Relaxed structures: amorphous As50Sb16Te34

A learned potential made each cell by melting and quenching, and DFT then relaxed it at 0 K.

A cell of the glass, with its volume free (As50Sb16Te34), relaxed in r2SCAN+rVV10:
100
Lattice="14.5786 0 0 0 14.5786 0 0 0 14.5786" pbc="T T T"
As 9.399 3.982 0.199
As 7.772 9.817 0.249
Sb 0.604 2.242 0.345
As 12.263 11.848 0.597
As 8.538 12.977 0.634
Te 3.206 4.907 0.827
Sb 3.612 13.889 1.111
As 9.17 0.723 1.206
As 4.036 7.366 1.24
Te 12.507 2.695 1.259
As 1.237 10.927 1.406
As 9.612 9.511 1.883
Sb 0.644 6.338 1.973
As 6.41 7.09 2.049
As 10.263 11.901 2.06
As 13.534 10.482 2.259
Te 1.387 0.426 2.425
Te 6.66 4.46 2.401
Te 5.006 10.516 2.357
Te 5.783 0.244 2.781
Te 10.789 5.434 3.325
As 2.618 7.756 3.26
As 13.007 14.157 3.37
As 10.266 2.057 3.466
Sb 3.372 3.757 3.472
Te 12.691 7.499 3.464
Te 0.501 4.055 3.624
As 7.098 11.629 3.584
Te 8.41 9.434 4.232
As 13.773 11.957 4.212
As 10.635 14.296 4.238
Te 2.554 12.748 4.7
As 3.885 10.496 4.77
Sb 7.916 2.081 4.894
As 3.142 6.019 4.928
As 11.521 3.614 5.079
As 4.859 14.049 5.193
Te 5.634 6.798 5.371
As 13.812 0.604 5.525
Te 11.593 11.224 5.455
As 5.856 11.812 5.712
Sb 13.346 6.59 6.193
As 11.431 0.593 6.368
As 5.249 2.68 6.395
Te 8.086 14.279 6.392
Te 9.408 3.842 6.706
Te 0.336 8.843 6.695
Te 2.668 2.073 6.778
Te 10.806 7.69 6.913
As 14.144 13.409 7.286
Sb 6.248 4.964 7.441
As 11.684 12.952 7.485
Te 13.639 2.859 7.902
Sb 1.601 4.275 8.182
As 7.787 8.59 8.399
Sb 6.52 1.361 8.455
Te 4.411 14.062 8.512
Sb 5.077 8.555 8.698
Te 8.138 11.164 8.861
As 4.38 5.954 9.037
As 13.806 9.738 8.989
As 14.16 0.568 9.113
As 10.837 6.164 9.113
As 13.294 6.049 9.213
As 11.303 9.838 9.221
Sb 10.3 2.736 9.415
Sb 5.498 11.789 9.835
As 1.597 7.206 9.901
Te 11.561 0.332 10.025
Te 8.011 5.293 10.646
Te 2.453 9.595 10.642
Te 4.844 2.813 10.693
As 1.479 3.459 10.725
As 8.211 7.941 10.749
As 13.959 7.906 10.661
As 10.699 7.931 10.808
Sb 13.372 3.942 10.899
As 5.367 5.278 11.199
Te 12.3 11.34 11.276
As 8.625 13.878 11.431
Te 4.916 8.784 11.58
Sb 2.238 0.327 11.697
As 8.161 1.648 12.14
Sb 2.084 5.709 12.095
Te 6.284 13.046 12.242
Te 2.884 12.274 12.701
As 10.276 2.721 12.783
As 9.24 10.383 12.874
Te 14.266 0.427 12.951
As 9.945 12.758 13.227
Te 14.08 5.514 13.25
Sb 11.776 9.692 13.538
As 0.536 11.667 13.719
Te 3.812 1.439 13.766
Te 0.985 9.098 14.095
As 11.166 0.987 14.291
As 7.315 7.417 14.253
As 7.172 1.344 14.428
As 6.995 3.82 14.404
Te 9.789 6.544 14.396

A cell of the glass, with its volume free (As50Sb16Te34), relaxed in r2SCAN+rVV10:
100
Lattice="14.5439 0 0 0 14.5439 0 0 0 14.5439" pbc="T T T"
Te 2.324 14.513 0.146
As 10.695 12.877 0.29
As 12.608 3.495 0.646
As 1.098 7.907 0.77
As 14.055 12.519 1.138
As 6.486 12.999 1.163
Te 7.496 5.768 1.323
Sb 9.433 7.801 1.3
As 12.448 14.406 1.258
Te 2.187 10.262 1.366
As 11.987 11.131 1.542
As 8.698 1.545 1.557
Sb 1.698 3.996 1.785
Te 11.991 6.702 1.797
Sb 4.652 9.057 2.316
As 2.027 6.51 2.647
As 6.655 2.571 2.655
As 8.268 13.912 2.665
As 10.546 2.236 3.042
Te 5.749 11.489 3.252
Te 3.695 2.932 3.694
As 9.622 4.402 3.741
Sb 8.773 9.961 3.683
Te 14.151 3.784 3.847
Te 11.307 12.171 3.846
Te 2.627 13.122 4.011
As 0.634 0.287 4.12
As 6.468 0.482 4.054
As 0.043 6.407 4.201
Te 7.049 7.704 4.278
Te 0.07 9.687 4.385
As 7.473 3.726 4.693
Te 10.694 8.246 4.904
As 10.101 0.834 5.025
Te 3.67 9.226 5.113
Sb 3.888 6.431 5.329
Te 1.883 2.063 5.665
As 7.887 1.557 5.836
As 11.036 4.765 5.765
Sb 12.378 10.239 5.968
As 1.376 6.209 6.28
Te 14.04 13.852 6.306
As 3.967 0.41 6.36
Te 8.442 11.4 6.541
Sb 1.627 11.993 6.491
Te 11.598 2.298 6.568
As 1.05 8.609 6.741
Sb 6.879 8.899 6.891
Te 9.184 5.095 7.651
Te 13.246 7.882 7.749
As 4.771 11.692 7.73
Sb 9.434 7.922 7.789
Te 4.932 2.344 7.962
As 6.815 13.039 8.037
Te 4.846 6.507 8.103
As 3.112 13.515 8.196
Te 10.715 13.981 8.29
As 11.063 11.406 8.695
As 2.764 3.436 8.979
As 3.022 8.18 9.056
Te 13.559 11.993 9.533
As 8.354 1.635 9.704
Te 13.71 2.572 9.994
Te 7.787 8.729 10.087
Sb 4.599 10.222 10.087
As 7.24 12.499 10.398
Te 1.679 1.463 10.466
As 14.377 9.663 10.528
As 10.291 2.836 10.693
Te 7.767 5.245 10.743
Te 11.973 8.63 10.741
Sb 11.837 0.557 10.75
As 3.812 4.587 10.942
Sb 9.388 10.907 10.86
As 6.597 2.919 10.95
Sb 1.901 6.571 10.971
Te 2.441 11.678 11.257
As 8.669 14.299 11.252
As 4.977 0.062 12.025
As 10.79 5.846 12.636
As 2.59 3.252 12.657
As 11.683 12.226 12.666
As 14.421 10.068 13.016
As 9.813 2.221 13.056
As 7.152 0.187 13.161
As 7.369 2.637 13.25
Sb 6.882 6.699 13.226
As 9.361 7.8 13.188
As 11.972 9.765 13.209
As 14.11 12.51 13.209
Sb 3.075 7.507 13.497
Sb 3.997 12.519 13.527
Te 13.294 1.354 13.828
As 4.163 1.641 13.773
Te 14.309 4.946 13.762
As 12.654 7.011 13.807
Te 5.78 9.598 13.804
Te 7.998 11.294 14.338
As 10.339 4.198 14.404
Te 4.056 5.008 14.42

A cell of the glass, with its volume free (As50Sb16Te34), relaxed in r2SCAN+rVV10:
100
Lattice="14.4947 0 0 0 14.4947 0 0 0 14.4947" pbc="T T T"
As 7.504 0.84 0.243
Te 3.452 1.555 0.188
As 4.512 9.508 0.17
Te 0.217 5.818 0.299
Te 8.249 11.373 0.584
As 12.002 0.844 0.898
Te 8.813 4.525 1.007
As 3.395 7.439 1.063
As 2.403 12.145 1.249
As 6.308 12.635 1.891
As 10.171 14.122 1.986
Sb 6.789 2.682 2.085
As 4.434 10.966 2.132
As 3.299 14.295 2.13
As 11.086 3.738 2.295
Te 1.008 1.113 2.469
Sb 5.299 6.072 2.498
Te 12.122 6.136 2.526
Te 7.366 8.069 2.456
Sb 13.743 12.628 2.471
Te 2.347 4.52 2.941
Te 12.973 9.893 2.947
Te 2.181 8.507 3.143
Te 8.834 1.435 3.936
As 11.552 13.35 3.942
As 10.785 10.926 4.022
Te 10.132 7.276 4.292
Te 13.051 1.71 4.428
As 9.804 3.923 4.367
Te 7.144 12.373 4.357
As 2.065 2.409 4.571
Te 1.375 12.438 4.63
Te 4.472 1.386 4.736
As 2.279 6.287 4.939
As 4.634 7.052 4.926
Sb 5.672 9.908 4.872
As 13.665 4.754 5.223
Te 6.397 5.196 5.753
As 11.716 3.359 5.942
As 13.43 7.162 5.968
Sb 0.005 10.234 6.026
Te 8.091 8.952 6.218
Te 11.821 11.064 6.464
Te 0.714 0.009 6.612
As 11.16 7.542 6.723
As 2.674 4.535 7.029
Te 4.141 10.788 7.085
Sb 4.429 2.465 7.446
Sb 8.625 1.757 7.453
As 0.241 4.254 7.516
As 6.768 7.074 7.536
Te 2.511 8.509 7.609
Sb 6.811 13.972 7.629
As 8.778 12.13 7.914
As 10.634 5.468 7.991
Te 11.056 0.22 8.113
As 14.447 6.628 8.15
Sb 3.186 14.393 8.137
Te 0.25 11.841 8.5
As 8.476 6.113 9.037
As 7.454 10.307 8.96
As 14.238 1.141 9.099
Sb 3.886 6.059 9.108
Te 11.667 8.999 9.675
As 12.033 2.114 9.768
As 1.384 2.772 9.89
As 9.865 13.048 9.92
Sb 12.375 6.178 9.959
As 6.189 0.13 10.133
Te 8.74 2.525 10.154
Te 0.66 9.821 10.381
Te 4.714 3.598 10.541
Sb 8.774 8.361 10.483
As 2.618 0.713 10.656
As 5.305 12.437 10.897
As 0.448 14.067 10.895
Te 1.828 6.48 11.04
As 8.401 0.148 11.192
Te 5.794 7.712 11.196
Te 7.598 11.327 11.437
Sb 6.821 5.144 11.735
As 14.434 3.314 11.792
As 11.852 0.744 11.886
As 11.474 10.167 12.032
As 13.801 11.088 12.288
Te 10.201 6.176 12.516
As 14.165 1.038 12.75
As 2.675 10.118 12.738
Sb 2.05 4.453 13.007
As 14.015 7.627 13.033
As 5.516 0.944 13.199
As 2.639 12.578 13.326
As 5.096 12.947 13.311
As 8.738 2.678 13.529
As 11.206 2.41 13.601
Sb 11.518 8.211 13.935
As 0.49 9.713 14.033
Te 5.6 4.636 14.238
Sb 7.165 8.896 14.297
Te 11.774 12.873 14.459

A cell of the glass, with its volume free (As50Sb16Te34), relaxed in r2SCAN+rVV10:
100
Lattice="14.524 0 0 0 14.524 0 0 0 14.524" pbc="T T T"
Te 10.231 2.689 0.194
As 13.536 5.547 0.651
Sb 7.621 3.206 1.202
Te 2.931 7.452 1.184
As 1.253 2.525 1.511
As 2.139 11.19 1.526
As 6.216 8.937 1.617
As 14.238 11.556 1.618
Sb 10.674 0.285 1.728
As 13.883 9.048 1.67
Te 5.635 12.446 1.728
As 8.643 9.584 1.796
As 3.181 13.392 1.759
Sb 3.798 1.926 2.12
As 6.785 6.574 2.246
Sb 11.68 4.585 2.425
As 4.366 4.474 2.722
As 9.12 7.254 2.666
Sb 1.674 4.812 3.037
Te 13.009 2.093 3.216
Te 8.37 0.35 3.356
Sb 2.856 9.014 3.53
As 14.017 13.03 3.589
As 5.457 9.627 3.891
As 11.623 12.604 4.014
Te 11.391 9.921 4.178
As 8.715 10.353 4.157
Te 12.86 6.516 4.312
Te 9.239 4.344 4.711
Te 3.034 12.515 4.922
As 6.123 7.505 5.025
As 8.558 7.989 4.982
Te 1.385 2.957 5.137
Sb 5.377 4.258 5.206
Te 5.681 1.419 5.472
Te 12.036 1.375 5.739
Sb 9.169 1.686 5.714
Te 2.579 6.852 5.768
Te 0.234 9.642 5.775
Sb 0.38 12.439 6.05
Sb 11.591 5.202 6.405
As 11.769 12.548 6.524
As 3.063 4.362 6.558
Te 3.819 10.479 6.709
As 11.073 10.139 6.846
Te 6.138 11.958 7.345
As 9.836 6.94 7.641
Te 5.771 7.866 7.662
As 13.242 9.489 7.904
As 6.393 1.165 8.047
Te 9.562 13.182 8.049
As 8.211 5.103 8.077
As 4.584 13.998 8.089
Te 13.557 6.845 8.154
Te 1.508 1.092 8.271
As 7.984 9.125 8.483
As 14.302 3.056 8.729
As 10.002 3.521 8.703
As 11.54 0.713 9.329
Te 5.161 2.953 9.541
Sb 2.88 6.182 9.462
As 11.219 7.131 9.707
Te 12.792 12.95 9.866
Te 6.761 10.876 10.139
Te 2.27 12.055 10.151
As 1.3 4.172 10.319
As 7.314 5.746 10.331
As 8.609 2.479 10.499
As 11.107 4.785 10.543
As 8.695 7.785 10.491
Te 1.446 8.451 10.47
As 4.325 13.658 10.498
Sb 2.996 1.513 10.721
As 13.157 2.156 10.736
As 3.701 9.895 10.673
Te 8.52 13.532 10.86
Sb 10.753 11.364 11.303
As 10.265 0.9 11.446
Sb 0.047 0.048 11.545
As 8.974 4.596 11.793
As 14.506 5.599 11.826
Te 4.136 5.62 11.974
Te 13.079 9.592 12.036
Te 8.05 9.423 12.425
As 4.115 10.042 13.153
As 13.521 3.843 13.327
As 1.905 5.374 13.408
Sb 5.36 12.485 13.385
As 1.307 2.969 13.612
Te 6.823 1.396 13.708
As 1.813 10.749 13.676
As 11.482 12.217 13.789
As 3.175 14.019 13.852
As 4.237 1.79 13.958
Te 13.187 14.382 13.983
Te 11.311 6.482 14.137
As 0.906 8.48 14.302
Te 7.208 5.667 14.36
Sb 11.757 9.283 14.498
Te 9.135 13.118 14.462

A cell of the glass, with its volume free (As50Sb16Te34), relaxed in r2SCAN+rVV10:
100
Lattice="14.4709 0 0 0 14.4709 0 0 0 14.4709" pbc="T T T"
As 5.142 10.902 0.249
As 11.459 11.547 0.16
Te 8.997 5.622 0.432
Te 2.674 7.918 0.769
Sb 5.542 8.256 0.776
Sb 2.139 12.055 0.752
As 1.094 4.338 0.904
As 12.897 13.449 0.923
As 14.022 2.357 0.972
Te 4.265 1.052 1.538
Te 5.273 4.686 1.739
Sb 11.135 4.35 1.84
Te 12.848 6.647 1.763
Te 10.623 8.21 2.329
As 2.241 9.952 2.411
As 5.71 11.732 2.472
As 0.131 12.582 2.532
As 7.834 12.999 2.459
Te 8.263 2.077 2.552
As 8.72 10.665 2.623
As 11.198 10.819 2.573
As 3.731 13.232 2.601
As 14.249 10.121 2.838
Te 11.206 14.272 2.797
As 0.635 1.604 3.15
As 2.032 3.709 3.125
Sb 3.636 6.312 3.614
Te 5.725 8.247 3.687
As 6.397 3.49 3.787
As 13.372 3.151 4.064
As 8.256 6.127 4.2
Sb 4.282 1.859 4.251
As 0.385 5.122 4.396
Te 10.534 4.84 4.622
As 3.616 10.661 5.004
Sb 12.91 14.138 5.118
Te 8.453 10.655 5.285
Te 1.878 12.583 5.444
Sb 5.305 13.869 5.484
As 2.234 8.677 5.571
Sb 14.439 10.177 5.611
Sb 9.704 7.867 5.68
Te 7.96 0.058 5.981
As 11.12 11.095 5.967
As 12.744 2.139 6.209
Te 4.013 5.107 6.225
As 7.184 5.359 6.308
Te 13.065 7.568 6.414
As 1.407 4.559 6.558
As 10.943 13.404 6.816
As 8.385 3.259 6.949
Te 0.519 1.182 7.294
Te 4.894 10.823 7.434
As 0.679 6.651 7.674
As 4.346 0.261 7.87
As 8.451 6.772 7.889
As 6.468 8.228 8.002
Sb 2.635 8.829 8.247
Te 10.705 9.845 8.246
As 6.479 2.842 8.509
As 3.202 12.626 8.547
Te 8.401 11.404 8.653
As 9.739 4.337 8.834
Sb 6.82 0.22 8.953
As 4.527 6.994 9.03
Sb 12.564 13.585 9.044
Te 14.336 11.346 9.061
Te 11.124 1.972 9.199
As 14.104 5.556 9.657
As 11.868 6.65 9.739
Te 2.927 3.492 9.952
As 7.021 9.595 9.997
Sb 0.495 2.057 10.104
As 2.007 14.31 10.343
Te 7.788 3.972 10.531
As 12.928 8.692 10.726
As 4.563 12.031 10.653
As 0.616 7.385 10.981
Te 8.888 8.089 11.074
Sb 9.536 0.879 11.252
As 4.929 8.103 11.266
Te 10.848 12.844 11.253
Te 0.461 12.549 11.501
Te 3.056 10.001 11.584
Te 5.686 0.92 11.677
As 11.043 5.275 11.652
As 2.196 4.824 12.089
As 3.68 13.854 12.132
As 12.98 4.481 12.697
Te 4.514 5.903 12.678
Sb 7.1 11.455 12.944
As 12.228 8.017 12.985
As 14.227 6.581 13.185
Te 0.939 1.245 13.511
Te 10.643 2.058 13.633
Te 8.705 9.232 13.646
As 2.762 3.162 13.931
Te 13.565 10.104 13.953
Sb 8.052 3.023 14.339
Te 8.308 13.514 14.427

A cell of the glass, with its volume free (As50Sb16Te34), relaxed in r2SCAN+rVV10:
100
Lattice="14.4356 0 0 0 14.4356 0 0 0 14.4356" pbc="T T T"
As 2.881 8.229 0.017
Te 6.703 8.721 0.232
As 0.023 14.426 0.326
Sb 0.549 4.396 0.369
Te 5.193 5.259 0.862
As 12.959 6.121 0.936
Sb 5.686 1.106 1.046
Sb 1.013 9.706 1.227
Te 10.867 10.012 1.178
As 13.092 12.606 1.347
Te 13.374 2.23 1.391
Te 9.13 6.286 1.376
As 8.064 2.279 1.721
As 10.975 13.852 1.763
As 4.068 3.085 1.915
As 3.592 7.048 2.121
As 7.705 11.988 2.063
Te 2.448 14.067 2.465
As 7.255 9.601 2.67
As 6.971 5.886 2.81
Te 4.217 10.709 2.794
Te 1.602 5.54 2.916
As 9.558 8.475 2.869
As 10.023 11.887 2.913
As 8.18 0.455 3.4
As 14.221 12.157 3.627
As 5.729 0.53 3.706
As 7.428 3.641 3.662
Te 11.123 4.38 3.774
Sb 1.233 1.841 3.856
As 5.128 2.916 4.211
Sb 1.697 8.772 4.305
Te 13.322 8.288 4.385
As 12.369 10.707 4.646
Sb 3.803 12.776 4.6
Sb 13.408 0.125 4.666
Te 4.803 6.599 5.012
As 8.957 1.763 5.383
As 12.275 2.815 5.428
Te 8.863 10.117 5.701
Te 14.372 4.366 5.837
Te 1.546 11.135 5.909
Te 10.316 13.791 5.876
As 2.439 6.895 6.128
As 2.532 1.228 6.207
Te 7.644 12.693 6.256
Te 10.636 6.782 6.376
Sb 5.4 9.222 6.533
Sb 8.005 5.838 6.943
Te 7.019 1.324 7.035
As 12.706 11.214 7.067
Te 0.392 14.386 7.097
As 2.124 3.49 7.188
As 10.897 2.889 7.562
As 10.338 10.696 7.775
As 3.175 8.494 7.857
As 13.373 8.956 7.999
Te 5.197 12.022 8.1
Te 5.045 4.319 8.172
Sb 11.437 0.322 8.39
Te 7.065 8.004 8.522
As 10.969 8.385 8.472
As 12.725 4.015 8.757
Te 2.551 11.884 8.895
As 1.471 2.329 9.3
Sb 7.701 4.068 9.287
Te 1.232 6.207 9.385
Sb 4.146 6.667 9.556
As 3.79 1.417 9.654
As 11.163 5.472 10.048
Te 9.216 14.1 10.033
As 12.629 2.333 10.583
Te 13.255 9.496 10.593
Sb 7.055 11.289 10.61
As 10.919 12.097 10.581
Te 0.161 13.617 10.747
As 1.625 4.169 10.95
As 10.439 3.335 11.067
Sb 2.915 13.905 11.327
Te 7.676 5.987 11.435
As 1.355 9.42 11.391
Te 5.103 9.353 11.38
Te 9.518 10.029 11.497
As 12.954 6.007 11.646
Sb 4.449 3.094 11.705
As 13.925 3.799 12.12
Te 7.054 1.995 12.334
As 13.022 0.099 12.676
As 1.14 7.383 12.856
As 11.827 12.371 12.908
Te 6.451 12.82 12.973
Te 1.135 11.311 13.295
Te 2.703 1.55 13.371
As 7.965 4.265 13.42
As 10.433 3.646 13.506
As 11.316 5.99 13.497
As 9.949 13.624 13.923
Sb 4.557 10.494 13.982
As 13.68 8.217 14.196
As 8.564 11.541 14.179
